Relaxed crystal structures

Cu2PtSi (I4/mcm), relaxed in r2SCAN:
{"group": "I4/mcm", "cell": {"a": 5.079, "c": 7.918}, "sites": [["Cu", "8h", 0.1967, 0.6967, 0], ["Pt", "4a", 0, 0, 0.25], ["Si", "4b", 0, 0.5, 0.25]]}

Cu2PtSi (Pnma), relaxed in r2SCAN:
{"group": "Pnma", "cell": {"a": 5.844, "b": 7.849, "c": 4.623}, "sites": [["Cu", "8d", 0.1717, 0.0215, 0.331], ["Pt", "4c", 0.0318, 0.25, 0.9161], ["Si", "4c", 0.9079, 0.25, 0.4111]]}

Cu2PtSi (P4/nmm), relaxed in r2SCAN:
{"group": "P4/nmm", "origin": 2, "cell": {"a": 4.355, "c": 5.364}, "sites": [["Pt", "2a", 0.75, 0.25, 0], ["Cu", "2b", 0.75, 0.25, 0.5], ["Si", "2c", 0.25, 0.25, 0.2415], ["Cu", "2c", 0.25, 0.25, 0.7095]]}

Cu2PtSi (P21/m), relaxed in r2SCAN:
{"group": "P2_1/m", "cell": {"a": 5.555, "b": 3.528, "c": 11.292, "beta": 107.79}, "sites": [["Si", "2e", 0.3482, 0.75, 0.0487], ["Pt", "2e", 0.0635, 0.25, 0.1051], ["Pt", "2e", 0.6119, 0.25, 0.1669], ["Si", "2e", 1.0058, 0.75, 0.2523], ["Cu", "2e", 0.3566, 0.25, 0.3254], ["Cu", "2e", 0.685, 0.75, 0.3635], ["Cu", "2e", -0.0018, 0.25, 0.4118], ["Cu", "2e", 0.3244, 0.75, 0.4728]]}

Cu2PtSi (P21/m), relaxed in r2SCAN:
{"group": "P2_1/m", "cell": {"a": 5.645, "b": 3.664, "c": 10.884, "beta": 110.89}, "sites": [["Si", "2e", 0.3564, 0.75, 0.0519], ["Pt", "2e", 0.0658, 0.25, 0.1061], ["Pt", "2e", 0.6178, 0.25, 0.1786], ["Si", "2e", 0.9551, 0.75, 0.2244], ["Cu", "2e", 0.4151, 0.75, 0.3008], ["Cu", "2e", 0.1581, 0.25, 0.3662], ["Cu", "2e", 0.8837, 0.75, 0.4178], ["Cu", "2e", 0.6322, 0.25, 0.4696]]}

Cu2PtSi (P21/m), relaxed in r2SCAN:
{"group": "P2_1/m", "cell": {"a": 5.604, "b": 3.59, "c": 52.661, "beta": 90.31}, "sites": [["Si", "2e", 0.3227, 0.75, 0.0092], ["Pt", "2e", 0.9949, 0.25, 0.0219], ["Pt", "2e", 0.4957, 0.25, 0.0347], ["Si", "2e", 0.8249, 0.75, 0.0475], ["Si", "2e", 0.1816, 0.25, 0.0659], ["Pt", "2e", 0.5105, 0.75, 0.0787], ["Pt", "2e", 0.0111, 0.75, 0.0914], ["Si", "2e", 0.6832, 0.25, 0.1042], ["Si", "2e", 0.3276, 0.75, 0.1228], ["Pt", "2e", 0.0005, 0.25, 0.1353], ["Pt", "2e", 0.5018, 0.25, 0.1481], ["Si", "2e", 0.8308, 0.75, 0.1611], ["Si", "2e", 0.1898, 0.25, 0.1796], ["Pt", "2e", 0.5184, 0.75, 0.1924], ["Pt", "2e", 0.0199, 0.75, 0.2041], ["Si", "2e", 0.6813, 0.25, 0.2184], ["Si", "2e", 0.3209, 0.75, 0.2384], ["Pt", "2e", 0.0071, 0.25, 0.2471], ["Pt", "2e", 0.5185, 0.25, 0.2613], ["Si", "2e", 0.8556, 0.75, 0.2779], ["Cu", "2e", 0.1571, 0.25, 0.2925], ["Cu", "2e", 0.4625, 0.75, 0.2999], ["Cu", "2e", 0.7461, 0.25, 0.3105], ["Cu", "2e", 0.0428, 0.75, 0.3222], ["Cu", "2e", 0.3523, 0.25, 0.3334], ["Cu", "2e", 0.6454, 0.75, 0.3444], ["Cu", "2e", 0.9447, 0.25, 0.3542], ["Cu", "2e", 0.2459, 0.75, 0.3653], ["Cu", "2e", 0.5478, 0.25, 0.3765], ["Cu", "2e", 0.8484, 0.75, 0.387], ["Cu", "2e", 0.1481, 0.25, 0.3975], ["Cu", "2e", 0.4485, 0.75, 0.4086], ["Cu", "2e", 0.7497, 0.25, 0.4193], ["Cu", "2e", 0.05, 0.75, 0.4299], ["Cu", "2e", 0.3493, 0.25, 0.4408], ["Cu", "2e", 0.6502, 0.75, 0.4515], ["Cu", "2e", 0.9503, 0.25, 0.4623], ["Cu", "2e", 0.25, 0.75, 0.4731], ["Cu", "2e", 0.55, 0.25, 0.4838], ["Cu", "2e", 0.8503, 0.75, 0.4946]]}

Cu2PtSi (Cmcm), relaxed in r2SCAN:
{"group": "Cmcm", "cell": {"a": 3.244, "b": 8.489, "c": 7.548}, "sites": [["Cu", "8f", 0, 0.1385, 0.0377], ["Pt", "4c", 0, 0.4471, 0.25], ["Si", "4c", 0, 0.7353, 0.25]]}

Cu2PtSi (Pmmn), relaxed in r2SCAN:
{"group": "Pmmn", "origin": 2, "cell": {"a": 5.081, "b": 4.151, "c": 4.785}, "sites": [["Si", "2a", 0.25, 0.25, 0.6836], ["Pt", "2b", 0.25, 0.75, 0.3837], ["Cu", "4f", 0, 0.25, 0.1341]]}

Cu2PtGe (Pmmn), no spin, relaxed in r2SCAN:
{"group": "Pmmn", "origin": 2, "cell": {"a": 5.231, "b": 4.242, "c": 4.805}, "sites": [["Ge", "2a", 0.25, 0.25, 0.6734], ["Pt", "2b", 0.25, 0.75, 0.3629], ["Cu", "4f", -0.0012, 0.25, 0.1392]]}

Cu2PtGe (P4/mmm), no spin, relaxed in r2SCAN:
{"group": "P4/mmm", "cell": {"a": 3.715, "c": 3.878}, "sites": [["Cu", "2e", 0, 0.5, 0.5], ["Pt", "1a", 0, 0, 0], ["Ge", "1c", 0.5, 0.5, 0]]}

Cu2PtSi (Cmcm), relaxed in r2SCAN:
{"group": "Cmcm", "cell": {"a": 5.143, "b": 9.356, "c": 4.213}, "sites": [["Si", "4c", 0, 0.3313, 0.25], ["Pt", "4c", 0, 0.8169, 0.25], ["Cu", "8g", 0.2537, 0.0691, 0.25]]}

Cu2PtSi (P1), relaxed in r2SCAN:
{"group": "P1", "cell": {"a": 6.413, "b": 6.244, "c": 6.372, "alpha": 89.36, "beta": 90.17, "gamma": 89.42}, "sites": [["Si", "1a", 0.064, 0.064, 0.064], ["Si", "1a", 0.4364, 0.9574, 0.5545], ["Si", "1a", 0.9081, 0.5571, 0.4272], ["Si", "1a", 0.5758, 0.4452, 0.933], ["Cu", "1a", 0.7954, 0.306, 0.1843], ["Cu", "1a", 0.6964, 0.7085, 0.6801], ["Cu", "1a", 0.3121, 0.1881, 0.8248], ["Cu", "1a", 0.1871, 0.7949, 0.3336], ["Pt", "1a", 0.1211, 0.2093, 0.4262], ["Pt", "1a", 0.3667, 0.776, 0.9113], ["Pt", "1a", 0.8908, 0.7231, 0.0642], ["Pt", "1a", 0.5698, 0.3279, 0.5385], ["Cu", "1a", 0.4493, 0.1006, 0.1925], ["Pt", "1a", 0.9472, 0.3743, 0.7916], ["Cu", "1a", 0.032, 0.9006, 0.7032], ["Cu", "1a", 0.5445, 0.6634, 0.28], ["Cu", "1a", 0.2233, 0.4514, 0.1097], ["Cu", "1a", 0.7837, 0.9657, 0.3931], ["Cu", "1a", 0.6912, 0.0534, 0.8827], ["Si", "1a", 0.2634, 0.542, 0.6211]]}

Cu2PtSi (Pnma), relaxed in r2SCAN:
{"group": "Pnma", "cell": {"a": 5.476, "b": 3.445, "c": 11.1}, "sites": [["Pt", "4c", 0.4464, 0.25, 0.2894], ["Si", "4c", 0.7628, 0.75, 0.3565], ["Cu", "4c", 0.066, 0.25, 0.431], ["Cu", "4c", 0.3616, 0.75, 0.4747]]}

Cu2PtSi (C2/c), relaxed in r2SCAN:
{"group": "C2/c", "cell": {"a": 11.029, "b": 6.505, "c": 7.726, "beta": 132.19}, "sites": [["Cu", "8f", 0.1008, 0.0092, 0.4735], ["Cu", "8f", 0.1374, 0.2589, 0.783], ["Pt", "8f", 0.0973, 0.3333, 0.1763], ["Si", "8f", 0.2021, 0.4311, 0.5636]]}

Cu2PdSi (C2/c), no spin, relaxed in r2SCAN:
{"group": "C2/c", "cell": {"a": 11.011, "b": 6.448, "c": 7.608, "beta": 131.33}, "sites": [["Cu", "8f", 0.1058, 0.015, 0.4809], ["Cu", "8f", 0.1374, 0.2596, 0.7852], ["Pd", "8f", 0.0915, 0.3338, 0.1722], ["Si", "8f", 0.204, 0.4306, 0.5681]]}

Cu2PdSi (Pmmn), no spin, relaxed in r2SCAN:
{"group": "Pmmn", "origin": 2, "cell": {"a": 5.026, "b": 4.101, "c": 4.867}, "sites": [["Si", "2a", 0.25, 0.25, 0.7044], ["Pd", "2b", 0.25, 0.75, 0.3892], ["Cu", "4f", -0.0023, 0.25, 0.1368]]}
